Relaxed surfaces of FeSb8F64B7 (Cm)

Miller indices refer to the conventional cell with roughly a = 11.5 Å, b = 13.1 Å, c = 13.7 Å, beta = 90.8°. A slab's termination, or an adsorbate's site, needn't be the most stable one. Unless it was free, the lattice is the bulk crystal's, which may come from another functional.

A (110) slab (14 B, 128 F, 2 Fe and 16 Sb atoms, net moment 10 μB), relaxed in r2SCAN+rVV10 with the first 72 atoms held:
160
Lattice="8.6865 0 0 -0.1197 13.6692 0 0 0 31.8247" pbc="T T F"
F 7.595 10.647 11.563
F 1.116 8.477 11.685
F 3.55 9.991 11.83
F 5.038 11.774 11.959
Fe 8.173 8.888 12.205
Sb 8.526 12.095 12.64
Sb 4.294 8.315 12.741
B 4.183 11.102 12.695
F 0.508 10.433 13.386
F 3.272 11.676 13.448
F 7.611 1.728 13.624
F 3.232 5.146 13.636
F 4.955 10.051 13.579
F 5.249 0.365 13.698
F 0.848 6.397 13.733
F 7.448 8.456 13.749
F 0.802 13.23 13.75
F 5.179 7.148 13.856
F 2.844 8.453 13.89
F 7.106 11.97 13.858
F 5.449 3.18 14.046
F 1.117 3.595 14.013
F 2.74 1.913 14.093
F 7.033 4.892 14.146
Sb 6.237 1.426 14.833
B 1.861 2.537 14.851
B 6.179 4.217 14.901
Sb 1.845 5.327 14.861
F 1 1.897 15.618
F 6.937 3.168 15.722
F 2.597 3.607 15.701
F 5.309 4.839 15.682
F 0.721 8.434 15.751
F 5.04 12.005 15.77
F 7.235 0.333 15.928
F 2.664 13.28 15.875
F 2.807 6.442 15.97
F 4.853 1.586 16.069
F 0.451 5.121 16.074
F 6.962 7.151 16.101
F 0.195 11.649 16.145
F 7.257 9.948 16.193
F 2.94 10.441 16.162
F 4.573 8.772 16.258
B 8.021 11.06 16.945
Sb 8.08 8.273 17.036
B 3.689 9.414 17.006
Sb 3.655 12.204 16.995
F 7.172 11.717 17.701
F 2.838 8.757 17.778
F 0.12 10.009 17.817
F 4.417 10.475 17.847
F 0.295 0.321 18.04
F 2.686 1.567 17.969
F 7.048 5.125 18.001
F 0.394 7.106 18.05
F 4.671 6.444 18.096
F 4.635 13.281 18.123
F 2.261 11.98 18.205
F 0.586 3.137 18.307
F 4.904 3.581 18.334
F 6.533 1.899 18.417
F 2.21 4.812 18.398
F 6.769 8.499 18.4
Sb 1.28 1.382 19.177
B 5.661 2.51 19.187
B 1.327 4.175 19.153
Sb 5.624 5.294 19.172
F 4.79 1.883 19.945
F 0.46 4.834 19.906
F 2.052 3.125 20.003
F 6.39 3.597 20.03
F 1.89 8.663 7.099
F 6.254 11.996 7.098
F 3.945 13.376 7.12
F 8.213 7.322 7.335
F 4.101 10.554 7.545
F 1.297 11.785 7.535
F 8.393 10.066 7.592
F 5.688 8.845 7.703
B 0.458 11.179 8.347
Sb 4.883 12.318 8.307
Sb 0.59 8.393 8.393
B 4.822 9.532 8.424
F 8.293 11.83 9.106
F 3.943 8.917 9.203
F 1.259 10.137 9.212
F 5.567 10.601 9.242
F 3.804 1.642 9.345
F 1.593 7.174 9.337
F 1.415 0.436 9.399
F 8.156 5.274 9.372
F 5.872 13.468 9.35
F 5.783 6.528 9.487
F 3.473 12.196 9.512
F 1.715 3.218 9.707
F 6.039 3.695 9.729
F 7.947 8.539 9.735
F 7.669 2.013 9.795
F 3.337 4.894 9.804
Sb 2.41 1.46 10.568
B 6.806 2.618 10.576
B 2.459 4.253 10.558
Sb 6.753 5.401 10.578
F 5.937 1.99 11.335
F 1.586 4.909 11.308
F 3.182 3.197 11.401
F 7.539 3.709 11.413
F 1.232 12 11.382
F 3.528 7.207 11.488
F 5.816 8.568 11.616
F 7.617 13.347 11.607
F 3.38 0.36 11.679
F 7.705 6.609 11.658
F 1.025 1.723 11.771
F 5.412 5.202 11.835
F 0.094 11.91 20
F 2.404 7.118 20.108
F 6.46 10.571 20.209
F 6.5 13.289 20.206
F 2.252 0.286 20.292
F 6.574 6.477 20.27
F -0.031 8.389 20.307
F 4.701 8.481 20.268
F 8.583 1.658 20.38
F 4.267 5.096 20.418
F 2.428 9.902 20.432
F 3.915 11.69 20.561
Fe 7.07 8.842 20.926
B 3.059 11.024 21.305
Sb 7.39 12.04 21.254
Sb 3.159 8.236 21.36
F 8.058 10.375 22.022
F 2.139 11.604 22.037
F 3.819 9.983 22.192
F 6.417 1.524 22.305
F 2.039 5.143 22.278
F 6.346 8.335 22.436
F 8.383 13.152 22.359
F 4.033 0.228 22.468
F 8.34 6.364 22.466
F 4.043 7.09 22.497
F 1.708 8.379 22.503
F 5.98 11.942 22.48
F -0.02 3.525 22.648
F 1.644 1.88 22.659
F 4.323 3.082 22.663
F 5.961 4.748 22.694
Sb 5.041 1.339 23.539
B 0.768 2.469 23.454
B 5.09 4.13 23.482
Sb 0.672 5.256 23.536
F 8.632 1.786 24.22
F 4.25 4.812 24.237
F 5.822 3.087 24.332
F 1.497 3.535 24.304
F 6.003 0.255 24.679
F 1.623 6.373 24.655
F 3.676 1.614 24.766
F 8.008 4.967 24.772

A (010) slab (14 B, 128 F, 2 Fe and 16 Sb atoms, net moment 10 μB), relaxed in r2SCAN+rVV10:
160
Lattice="11.4507 0 0 -0.1816 13.6685 0 0 0 31.0955" pbc="T T F"
F 0.123 1.854 7.134
F 8.781 8.571 7.151
F 8.635 11.68 7.828
F 0.07 4.985 8.064
F 10.049 0.375 8.809
F 7.234 7.113 8.801
F 1.552 0.393 8.904
Sb 0.065 1.485 8.947
Sb 8.628 8.305 8.976
F 7.477 9.996 8.974
B 8.584 11.091 9
F 1.156 3.22 9.149
F 10.366 3.205 9.057
F 10.126 7.236 9.1
F 9.717 10.045 9.119
B 0.022 4.264 9.161
F 8.513 11.769 10.128
F 5.673 11.795 10.265
F -0.036 4.831 10.36
F 2.838 5.115 10.411
F 8.514 5.24 10.484
F -0.1 12.099 10.462
F -0.007 1.533 10.808
F 5.78 8.345 10.795
F 8.48 8.445 10.846
F 8.555 1.944 11.075
F 2.873 1.93 11.18
F -0.068 8.828 11.168
F 4.085 13.136 12.005
F 6.907 13.444 12.023
Sb 5.626 12.104 12.102
B 8.533 2.547 12.24
F 7.412 3.623 12.246
Sb 2.791 5.372 12.247
F 1.341 6.511 12.206
F 4.272 6.479 12.233
B 2.848 2.582 12.322
F 1.701 3.631 12.293
F 9.666 3.626 12.272
F 3.948 3.66 12.322
Sb 8.55 5.331 12.336
B -0.108 9.49 12.307
F 4.66 10.397 12.254
F 10.195 10.524 12.267
F 0.984 10.555 12.331
F 7.074 10.692 12.257
Sb 11.279 12.282 12.311
F 9.755 13.316 12.297
F 7.072 6.472 12.39
F 9.973 6.499 12.396
Fe 6.17 8.953 12.389
F 1.316 13.367 12.362
F 8.529 1.913 13.393
F 2.832 1.969 13.491
F 11.303 8.86 13.472
F 5.674 1.691 13.637
F 2.739 8.487 13.717
F 8.13 8.63 13.651
F 11.394 1.605 13.766
F 5.487 8.483 13.943
F 5.624 12.124 13.979
F 2.781 5.233 14.101
F 8.489 5.055 14.168
F 11.254 12.055 14.159
F 2.76 11.714 14.332
F 11.354 4.831 14.365
F 5.625 4.9 14.423
F 8.39 11.803 14.453
F 9.784 7.25 15.234
F 4.204 0.329 15.47
F 7.203 0.388 15.486
Sb 5.683 1.425 15.475
F 4.534 3.156 15.526
F 6.772 3.188 15.525
B 11.361 4.216 15.539
F 1.236 7.138 15.483
Sb 8.342 8.35 15.533
F 9.505 10.034 15.473
F 1.538 10.077 15.484
B 2.707 11.139 15.512
F 9.929 0.329 15.626
F 1.478 0.388 15.61
Sb 11.408 1.425 15.621
F 1.047 3.188 15.571
F 10.259 3.156 15.569
B 5.635 4.216 15.557
F 6.961 7.138 15.612
Sb 2.616 8.35 15.563
F 3.779 10.034 15.623
F 7.263 10.077 15.612
B 8.432 11.139 15.584
F 4.058 7.25 15.861
F 2.664 11.803 16.643
F 5.628 4.831 16.73
F 11.35 4.9 16.672
F 8.485 11.714 16.763
F 2.764 5.055 16.928
F 5.529 12.055 16.936
F 8.506 5.233 16.995
F -0.101 12.124 17.116
F 11.212 8.483 17.153
F 5.668 1.605 17.33
F 8.464 8.487 17.378
F 2.405 8.63 17.445
F 11.4 1.691 17.458
F 8.557 1.969 17.605
F 5.578 8.86 17.624
F 2.804 1.913 17.702
F 1.347 6.472 18.705
F 4.248 6.499 18.699
Fe 0.445 8.953 18.706
F 7.042 13.367 18.733
B 8.574 2.582 18.774
F 1.686 3.623 18.849
F 3.941 3.626 18.824
F 7.426 3.631 18.803
F 9.673 3.66 18.773
Sb 2.825 5.331 18.76
Sb 8.517 5.372 18.849
B 5.618 9.49 18.789
F 10.386 10.397 18.841
F 4.469 10.524 18.829
F 6.709 10.555 18.765
F 1.349 10.692 18.838
Sb 5.554 12.282 18.785
F 4.03 13.316 18.798
B 2.808 2.547 18.856
F 7.067 6.511 18.889
F 9.998 6.479 18.862
Sb -0.1 12.104 18.993
F 9.811 13.136 19.091
F 1.181 13.444 19.072
F 8.598 1.93 19.916
F 5.657 8.828 19.928
F 2.83 1.944 20.021
F 2.754 8.445 20.249
F 5.718 1.533 20.288
F 0.055 8.345 20.301
F 2.788 5.24 20.612
F 5.625 12.099 20.633
F 5.689 4.831 20.736
F 8.564 5.115 20.684
F -0.053 11.795 20.831
F 2.788 11.769 20.967
F 6.882 3.22 21.947
B 5.748 4.264 21.934
F 4.641 3.205 22.038
F 4.401 7.236 21.996
F 3.992 10.045 21.977
Sb 5.791 1.485 22.148
Sb 2.903 8.305 22.119
F 1.752 9.996 22.121
B 2.859 11.091 22.096
F 7.277 0.393 22.192
F 4.323 0.375 22.287
F 1.508 7.113 22.295
F 5.796 4.985 23.031
F 2.91 11.68 23.268
F 3.056 8.571 23.945
F 5.848 1.854 23.962

A (110) slab (14 B, 128 F, 2 Fe and 16 Sb atoms, net moment 10 μB), relaxed in r2SCAN+rVV10 with the first 113 atoms held:
160
Lattice="8.6865 0 0 -0.1197 13.6692 0 0 0 36.1341" pbc="T T F"
F 7.595 10.647 11.563
F 7.622 13.359 11.621
F 1.116 8.477 11.685
F 3.55 9.991 11.83
F 5.038 11.774 11.959
Fe 8.173 8.888 12.205
Sb 8.526 12.095 12.64
Sb 4.294 8.315 12.741
B 4.183 11.102 12.695
F 0.508 10.433 13.386
F 3.272 11.676 13.448
F 7.611 1.728 13.624
F 3.232 5.146 13.636
F 4.955 10.051 13.579
F 5.249 0.365 13.698
F 0.848 6.397 13.733
F 7.448 8.456 13.749
F 0.802 13.23 13.75
F 5.179 7.148 13.856
F 2.844 8.453 13.89
F 7.106 11.97 13.858
F 5.449 3.18 14.046
F 1.117 3.595 14.013
F 2.74 1.913 14.093
F 7.033 4.892 14.146
Sb 6.237 1.426 14.833
B 1.861 2.537 14.851
B 6.179 4.217 14.901
Sb 1.845 5.327 14.861
F 1 1.897 15.618
F 6.937 3.168 15.722
F 2.597 3.607 15.701
F 5.309 4.839 15.682
F 0.721 8.434 15.751
F 5.04 12.005 15.77
F 7.235 0.333 15.928
F 2.664 13.28 15.875
F 2.807 6.442 15.97
F 4.853 1.586 16.069
F 0.451 5.121 16.074
F 6.962 7.151 16.101
F 0.195 11.649 16.145
F 7.257 9.948 16.193
F 2.94 10.441 16.162
F 4.573 8.772 16.258
B 8.021 11.06 16.945
Sb 8.08 8.273 17.036
B 3.689 9.414 17.006
Sb 3.655 12.204 16.995
F 7.172 11.717 17.701
F 2.838 8.757 17.778
F 0.12 10.009 17.817
F 4.417 10.475 17.847
F 0.295 0.321 18.04
F 2.686 1.567 17.969
F 7.048 5.125 18.001
F 0.394 7.106 18.05
F 4.671 6.444 18.096
F 4.635 13.281 18.123
F 2.261 11.98 18.205
F 0.586 3.137 18.307
F 4.904 3.581 18.334
F 6.533 1.899 18.417
F 2.21 4.812 18.398
F 6.769 8.499 18.4
Sb 1.28 1.382 19.177
B 5.661 2.51 19.187
B 1.327 4.175 19.153
Sb 5.624 5.294 19.172
F 4.79 1.883 19.945
F 0.46 4.834 19.906
F 2.052 3.125 20.003
F 6.39 3.597 20.03
F 0.096 11.909 20.002
F 2.385 7.111 20.112
F 4.677 8.48 20.234
F 6.456 10.561 20.174
F 6.483 13.273 20.232
F 2.246 0.289 20.301
F 6.569 6.5 20.263
F -0.023 8.391 20.296
F 8.585 1.66 20.383
F 4.278 5.101 20.429
F 2.41 9.905 20.441
F 3.899 11.688 20.57
Fe 7.034 8.802 20.816
B 3.044 11.016 21.306
Sb 7.387 12.009 21.251
Sb 3.154 8.229 21.352
F 8.055 10.347 21.997
F 2.132 11.59 22.059
F 6.472 1.642 22.235
F 2.093 5.06 22.247
F 3.816 9.965 22.191
F 4.11 0.279 22.309
F 8.395 6.311 22.344
F 6.309 8.37 22.36
F 8.349 13.144 22.361
F 4.04 7.062 22.467
F 1.705 8.367 22.501
F 5.966 11.884 22.469
F -0.022 3.508 22.624
F 1.601 1.826 22.704
F 4.309 3.094 22.657
F 5.893 4.806 22.757
Sb 5.098 1.34 23.444
B 0.722 2.451 23.462
B 5.04 4.131 23.512
Sb 0.706 5.241 23.472
F 8.547 1.811 24.229
F 5.798 3.082 24.333
F 1.458 3.521 24.313
F 4.169 4.753 24.293
F 1.645 8.825 6.951
F 8.084 7.346 7.387
F 1.002 11.863 7.435
F 8.134 10.114 7.645
B 0.239 11.268 8.323
Sb 0.48 8.49 8.35
F 1.121 10.25 9.139
F 8.122 11.924 9.121
F 1.67 7.389 9.222
F 5.876 6.477 9.428
F 8.333 5.352 9.509
F 6.248 3.694 9.681
F 7.924 8.53 9.778
F 7.877 2.007 9.922
B 6.956 2.617 10.621
Sb 6.829 5.403 10.591
F 6.015 2.01 11.3
F 1.216 11.964 11.372
F 7.607 3.735 11.485
F 3.533 7.225 11.465
F 5.812 8.564 11.615
F 7.678 6.631 11.733
F 5.41 5.172 11.752
F 3.868 12.039 24.41
F 6.118 0.272 24.545
F 1.647 6.4 24.552
F 1.47 13.247 24.594
F 3.723 1.488 24.689
F 8.009 5.023 24.691
F 3.433 8.802 24.794
F 1.775 10.456 24.818
B 2.568 9.389 25.601
Sb 2.516 12.181 25.678
F 1.75 8.695 26.362
F 3.305 10.443 26.455
F 7.711 0.15 26.772
F 1.463 1.332 26.808
F 8.109 3.005 26.781
F 3.56 13.21 26.804
F 1.147 4.593 26.904
F 1.176 11.961 26.945
B 0.142 4.099 27.605
Sb 8.618 1.327 27.865
F 7.938 4.88 28.177
F 0.693 3.086 28.63
F 7.119 1.731 28.876
F 0.71 0.3 29.188

A (001) slab (7 B, 64 F, 1 Fe and 8 Sb atoms, net moment 5 μB), relaxed in r2SCAN+rVV10 with the first 29 atoms held:
80
Lattice="8.6865 0 0 -1.1393 8.6115 0 0 0 27.2625" pbc="T T F"
F 5.428 3.068 11.644
F 2.329 5.784 11.644
F 7.152 1.531 11.681
F 0.58 7.292 11.681
F 3.352 1.019 11.93
F 0.571 3.457 11.93
F 7.168 5.384 11.953
F 4.397 7.812 11.953
Sb 1.965 2.242 12.123
Sb 5.743 6.553 12.133
F 0.967 1.104 13.182
F 2.927 3.34 13.25
F 4.79 5.466 13.273
F 6.689 7.632 13.35
F 5.299 1.219 13.935
F 0.513 5.413 13.935
F 7.082 3.464 13.959
F 2.505 7.475 13.959
Sb 4.413 0.093 15.09
Sb -0.487 4.387 15.09
F 7.568 1.099 15.241
F 2.964 1.24 15.239
F 0.841 3.101 15.239
F 0.096 7.646 15.241
F 6.889 5.749 15.33
F 4.796 7.584 15.33
F 4.693 3.604 15.583
F 2.958 5.125 15.583
Fe 7.153 8.162 15.657
F 5.393 1.193 7.085
F 7.31 3.366 7.097
F 0.475 5.503 7.085
F 2.378 7.689 7.097
Sb 6.339 2.283 8.232
Sb 1.432 6.584 8.232
F 4.959 3.509 8.435
F 2.828 5.376 8.435
F 7.718 1.063 8.476
F 0.042 7.791 8.476
F 2.866 1.523 8.682
F 1.134 3.041 8.682
F 6.652 5.841 8.71
F 4.918 7.36 8.71
B 1.991 2.272 9.335
B 5.782 6.598 9.352
F 5.57 1.448 9.961
F 7.063 3.13 9.974
F 0.705 5.712 9.961
F 2.177 7.413 9.974
F 1.245 1.42 10.362
F 2.72 3.103 10.4
F 5.028 5.737 10.395
F 6.508 7.426 10.427
B 6.3 2.294 11.024
B 1.448 6.547 11.024
B 3.809 4.347 16.244
F 5.074 0.917 16.826
F 7.378 3.531 16.75
F 0.243 5.15 16.826
F 2.532 7.777 16.75
F 0.615 0.702 17.182
F 3.061 3.493 17.245
F 4.539 5.179 17.297
F 6.563 7.488 17.392
B 4.285 0.038 17.874
B -0.524 4.253 17.874
F 3.363 0.794 18.424
F 0.346 3.438 18.424
F 7.329 4.989 18.571
F 3.984 7.92 18.571
F 7.225 1.161 18.693
F 0.203 7.315 18.693
F 5.154 3.093 18.779
F 2.39 5.515 18.779
Sb 7.503 8.562 18.861
Sb 3.777 4.309 19.037
F 0.93 1.061 19.98
F 6.615 7.547 20.133
F 2.811 3.207 20.15
F 4.733 5.4 20.169

A (11-1) slab (14 B, 128 F, 2 Fe and 16 Sb atoms, net moment 10 μB), relaxed in r2SCAN+rVV10 with the first 89 atoms held:
160
Lattice="8.6865 0 0 -1.259 16.0827 0 0 0 31.8458" pbc="T T F"
B 3.044 13.911 11.838
F 7.048 7.165 12.201
F 2.132 14.799 12.167
F 4.677 11.195 12.291
F -0.023 11.153 12.391
F 5.966 15.267 12.356
F 4.853 3.142 12.465
Fe 7.034 11.778 12.61
F 2.21 7.114 12.703
F -0.631 13.716 12.78
F 2.385 9.973 12.92
F 7.235 2.008 13.016
Sb 5.624 7.935 13.1
F 3.816 13.497 13.148
F 4.904 6.04 13.309
F 2.784 1.37 13.358
F 6.569 9.538 13.375
Sb 3.154 11.582 13.369
F 0.586 5.651 13.524
B 1.327 6.98 13.682
F 5.159 0.237 13.952
F 0.46 7.94 13.965
F 2.686 4.143 14.079
F 6.309 12.24 14.145
F 6.533 4.663 14.28
F 4.278 8.445 14.265
F 1.705 12.313 14.266
F 0.314 0.137 14.459
B 5.661 5.592 14.603
F 6.39 6.961 14.733
F 0.295 3.129 14.806
Sb 3.775 1.061 14.879
F 4.04 11.193 14.936
F 2.052 6.548 14.962
F 1.801 15.208 15.12
Sb 1.28 4.634 15.198
F -0.292 10.493 15.234
F 4.754 2.575 15.256
F 6.118 14.809 15.411
B 8.141 0.068 15.45
F 4.79 5.469 15.579
F 7.292 1.028 15.737
F 2.093 9.384 15.822
F -0.418 13.294 15.848
F 2.381 1.52 16.022
F -0.102 5.515 16.068
F 3.434 13.851 16.095
F 5.893 9.442 16.389
B 2.55 14.793 16.383
F 4.537 0.057 16.525
F 2.246 4.313 16.733
F -1.019 15.73 16.749
Sb 0.706 10.193 16.76
F 5.823 12.397 16.83
F 6.602 3.697 17.041
F -0.022 8.275 16.971
Sb 6.941 13.845 17.019
F 1.668 11.729 17.099
F 4.309 7.943 17.221
B 5.04 9.277 17.388
F 1.699 14.652 17.387
F 0.215 2.422 17.577
F 6.472 6.491 17.642
F 4.169 10.221 17.714
F 1.601 6.898 17.939
F -0.688 10.668 17.894
F 5.63 14.767 18.051
F 4.019 2.539 18.175
B 0.722 7.831 18.245
F 6.576 1.375 18.445
F 4.11 5.379 18.434
F 1.458 9.19 18.391
F -0.746 13.403 18.5
Sb 7.506 3.175 18.579
F 5.798 8.83 18.643
Sb 5.098 6.883 18.825
F -0.218 4.728 18.908
F 3.531 12.869 18.894
F 2.53 0.964 19.021
B 3.164 2.366 19.157
F -0.139 7.701 19.235
F 2.252 3.254 19.486
F 5.909 11.703 19.52
F 3.537 15.733 19.609
F 6.086 3.722 19.675
F -1.163 15.691 19.71
F 3.714 7.68 19.783
Fe 7.153 0.233 19.929
F 8.175 2.171 20.099
F 0.081 11.607 7.065
F 0.944 5.888 7.794
F 7.152 10.268 8.115
B -0.732 11.59 8.094
F 0.594 8.712 8.44
F 7.151 12.582 8.386
F 3.275 4.737 8.504
F 6.957 4.943 9.063
Sb 1.886 5.618 9.36
F 0.093 11.165 9.376
F 6.884 7.883 9.459
F 1.096 3.737 9.643
F 2.846 7.174 9.623
Sb -0.645 9.299 9.688
F 6.482 15.228 9.712
F 5.429 3.399 9.912
B 6.14 4.737 10.079
F 7.59 1.932 10.312
F 0.082 13.909 10.273
F 5.264 5.666 10.446
F 0.478 6.183 10.441
F 2.693 2.367 10.659
F 6.768 10.209 10.76
F 3.883 14.078 10.846
B 1.824 3.314 10.933
F 5.232 0.845 11.103
F 2.57 4.678 11.054
F 0.43 8.871 11.118
F 6.441 12.911 11.137
Sb 7.385 14.711 11.249
F 6.935 4.286 11.313
Sb 6.233 2.34 11.505
F 0.921 0.183 11.565
F 4.668 8.328 11.575
F 2.406 12.5 11.708
F 0.954 3.221 11.921
F 1.093 11.604 20.019
F 1.252 14.507 20.249
F 6.108 6.573 20.334
Sb 4.487 12.473 20.417
F 3.942 1.951 20.461
Sb 3.269 0.043 20.692
F 1.62 5.944 20.687
F 3.775 10.572 20.653
F 5.449 14.059 20.71
F -0.559 10.193 20.888
B 0.212 11.521 21.004
F 4.018 4.832 21.242
F -0.629 12.502 21.268
F 6.5 0.598 21.514
F 1.508 8.658 21.486
F 1.818 0.784 21.571
F 5.432 9.213 21.601
F 3.158 12.98 21.601
B 4.556 10.141 21.931
F 5.275 11.507 22.048
Sb 2.625 5.606 22.195
F 7.792 7.707 22.313
F 0.935 11.101 22.294
F 2.878 15.693 22.256
F 1.903 3.685 22.377
F 3.629 7.1 22.62
Sb 0.117 9.222 22.586
F 3.717 10.002 22.932
F 3.567 2.301 23.278
F 1.25 6.088 23.347
F 7.445 10.152 23.444
B 2.674 3.211 23.626
F 3.381 4.569 23.81
F 1.064 8.94 24.144
F 1.834 3.005 24.617

A (100) slab (14 B, 128 F, 2 Fe and 16 Sb atoms, net moment 10 μB), relaxed in r2SCAN+rVV10 with the first 64 atoms held:
160
Lattice="13.6698 0 0 0 13.0654 0 0 0 25.8423" pbc="T T F"
Fe 8.892 0 10.833
Sb 12.096 0 11.411
F 11.984 1.872 11.391
F 11.984 11.193 11.391
F 1.737 1.405 11.488
F 8.467 1.566 11.513
F 4.906 2.163 11.518
Sb 1.447 3.237 11.49
B 4.239 3.307 11.519
F 4.869 4.472 11.537
F 12.036 4.686 11.467
F 1.619 5.092 11.509
F 8.808 5.379 11.508
B 9.457 6.533 11.492
Sb 12.248 6.533 11.476
F 8.808 7.686 11.508
F 1.619 7.974 11.509
F 12.036 8.38 11.467
F 4.869 8.593 11.537
Sb 1.447 9.828 11.49
B 4.239 9.758 11.519
F 4.906 10.902 11.518
F 8.467 11.5 11.513
F 1.737 11.66 11.488
F 10.429 0 12.403
F 3.183 3.285 12.63
F 10.512 6.533 12.61
F 3.183 9.78 12.63
F 6.389 0 12.865
F 13.223 0 12.887
F 6.479 6.533 12.941
F 0.345 3.215 12.966
F 7.166 3.49 12.955
F 13.316 6.533 12.977
F 7.166 9.575 12.955
F 0.345 9.85 12.966
F 3.585 0 13.236
F 9.96 3.31 13.235
F 9.96 9.755 13.235
F 3.614 6.533 13.257
F 8.428 1.412 14.311
F 11.647 2.046 14.278
B 11.065 3.224 14.31
F 11.73 4.357 14.323
F 11.73 8.709 14.323
B 11.065 9.842 14.31
F 11.647 11.02 14.278
F 8.428 11.654 14.311
B 2.52 0 14.351
Sb 5.311 0 14.364
F 1.888 1.157 14.357
F 5.117 1.849 14.356
Sb 8.278 3.258 14.401
F 5.139 4.691 14.429
F 1.917 5.374 14.384
B 2.536 6.533 14.392
Sb 5.32 6.533 14.372
F 1.917 7.692 14.384
F 5.139 8.375 14.429
Sb 8.278 9.808 14.401
F 5.117 11.216 14.356
F 1.888 11.908 14.357
F 8.515 5.141 14.565
F 8.515 7.924 14.565
F 6.427 6.533 7.105
F 6.524 0 7.21
F 7.324 3.094 7.2
F 7.324 9.971 7.2
F 3.72 0 7.532
F 10.027 3.193 7.526
F 3.642 6.533 7.487
F 10.027 9.872 7.526
F 11.711 4.482 8.523
F 11.711 8.583 8.523
F 1.998 1.157 8.626
F 11.824 2.177 8.595
B 11.146 3.297 8.588
F 5.183 4.684 8.587
F 8.533 5.119 8.558
F 1.939 5.379 8.596
B 2.574 6.533 8.607
Sb 5.364 6.533 8.62
F 1.939 7.686 8.596
F 8.533 7.947 8.558
F 5.183 8.382 8.587
B 11.146 9.768 8.588
F 11.824 10.888 8.595
F 1.998 11.909 8.626
B 2.613 0 8.659
Sb 5.4 0 8.677
F 5.25 1.845 8.698
Sb 8.356 3.279 8.72
Sb 8.356 9.786 8.72
F 5.25 11.221 8.698
F 8.549 1.395 8.853
F 8.549 11.67 8.853
F 3.638 6.533 9.733
F 3.686 0 9.787
F 10.093 3.309 9.767
F 10.093 9.756 9.767
F 10.648 0 9.975
F 13.353 0 10.039
F 0.408 3.241 9.966
F 13.31 6.533 9.967
F 0.408 9.825 9.966
F 6.593 0 10.125
F 7.158 3.39 10.107
F 6.49 6.533 10.079
F 7.158 9.676 10.107
F 3.208 3.299 10.387
F 10.49 6.533 10.366
F 3.208 9.766 10.387
F 3.583 0 15.476
F 10.014 3.215 15.472
F 3.608 6.533 15.503
F 10.014 9.85 15.472
F 13.299 0 15.71
F 0.339 3.314 15.733
F 10.593 6.533 15.74
F 0.339 9.751 15.733
F 6.43 0 15.826
F 7.102 3.178 15.812
F 6.481 6.533 15.835
F 13.326 6.533 15.786
F 7.102 9.887 15.812
F 10.481 0 16.06
F 3.137 3.239 16.124
F 3.137 9.826 16.124
Fe 8.867 6.533 16.703
F 11.945 4.666 17.13
Sb 12.055 6.533 17.142
F 11.945 8.4 17.13
B 9.414 0 17.176
Sb 12.207 0 17.195
F 8.771 1.152 17.171
F 12.021 1.848 17.2
F 4.825 2.067 17.248
Sb 1.396 3.297 17.242
Sb 1.396 9.768 17.242
F 4.825 10.998 17.248
F 12.021 11.217 17.2
F 8.771 11.913 17.171
F 1.536 1.442 17.254
B 4.191 3.225 17.253
F 4.844 4.374 17.26
F 8.296 4.991 17.307
F 1.675 5.13 17.261
F 1.675 7.936 17.261
F 8.296 8.074 17.307
F 4.844 8.692 17.26
B 4.191 9.84 17.253
F 1.536 11.624 17.254
F 10.379 6.533 18.152
F 10.459 0 18.3
F 3.135 3.228 18.366
F 3.135 9.837 18.366
F 13.221 0 18.74
F 13.128 6.533 18.657
F 0.338 3.319 18.754
F 0.338 9.746 18.754
